Relaxed crystal structures

RbAgTiF6 (P312), relaxed in r2SCAN:
{"group": "P312", "cell": {"a": 5.962, "c": 5.478}, "sites": [["Rb", "1a", 0, 0, 0], ["Ag", "1d", "1/3", "2/3", 0.5], ["Ti", "1f", "2/3", "1/3", 0.5], ["F", "6l", 0.4134, 0.0692, 0.6952]]}

AgF3 (P6122), relaxed in r2SCAN:
{"group": "P6_122", "cell": {"a": 5.035, "c": 15.419}, "sites": [["Ag", "6b", 0.2789, 0.5578, 0.25], ["F", "6a", 0.2313, 0, 0], ["F", "12c", 0.8675, 0.5374, 0.1635]]}

Ag3F8 (P21/c), relaxed in r2SCAN:
{"group": "P2_1/n", "cell": {"a": 5.009, "b": 11.782, "c": 5.081, "beta": 88.46}, "sites": [["Ag", "2a", 0, 0, 0], ["Ag", "4e", 0.5012, 0.1438, 0.4577], ["F", "4e", 0.7821, 0.1331, 0.1775], ["F", "4e", 0.3011, 0.0226, 0.2716], ["F", "4e", 0.2307, 0.1308, 0.7343], ["F", "4e", 0.7243, 0.2354, 0.6741]]}

Ag3F8 (P21/c), relaxed in r2SCAN:
{"group": "P2_1/n", "cell": {"a": 4.951, "b": 11.155, "c": 5.44, "beta": 96.04}, "sites": [["Ag", "2a", 0, 0, 0], ["Ag", "4e", 0.2713, 0.1855, 0.5218], ["F", "4e", 0.2911, 0.0928, 0.8289], ["F", "4e", 0.248, 0.0347, 0.3374], ["F", "4e", 0.2828, 0.2817, 0.2304], ["F", "4e", 0.2908, 0.3321, 0.7079]]}

Ag3F8 (P21/c), relaxed in r2SCANh:
{"group": "P2_1/n", "cell": {"a": 4.984, "b": 11.096, "c": 5.442, "beta": 96.8}, "sites": [["Ag", "2a", 0, 0, 0], ["Ag", "4e", 0.2722, 0.1843, 0.5256], ["F", "4e", 0.2903, 0.0908, 0.8291], ["F", "4e", 0.2473, 0.0348, 0.3386], ["F", "4e", 0.2839, 0.2812, 0.2386], ["F", "4e", 0.2928, 0.3294, 0.7131]]}

AgF2 (Pbca), relaxed in r2SCANh:
{"group": "Pbca", "cell": {"a": 5.111, "b": 5.593, "c": 5.818}, "sites": [["Ag", "4a", 0, 0, 0], ["F", "8c", 0.187, 0.3021, 0.1311]]}

RbAg2F7 (Pnma), relaxed in r2SCAN:
{"group": "Pnma", "cell": {"a": 5.53, "b": 19.444, "c": 6.241}, "sites": [["Rb", "4b", 0, 0, 0.5], ["Ag", "8d", 0.0097, 0.1546, -0.0012], ["F", "4c", 0.0499, 0.25, 0.1138], ["F", "8d", -0.0248, 0.0602, 0.9084], ["F", "8d", 0.2808, 0.1252, 0.1715], ["F", "8d", 0.733, 0.1768, 0.8307]]}
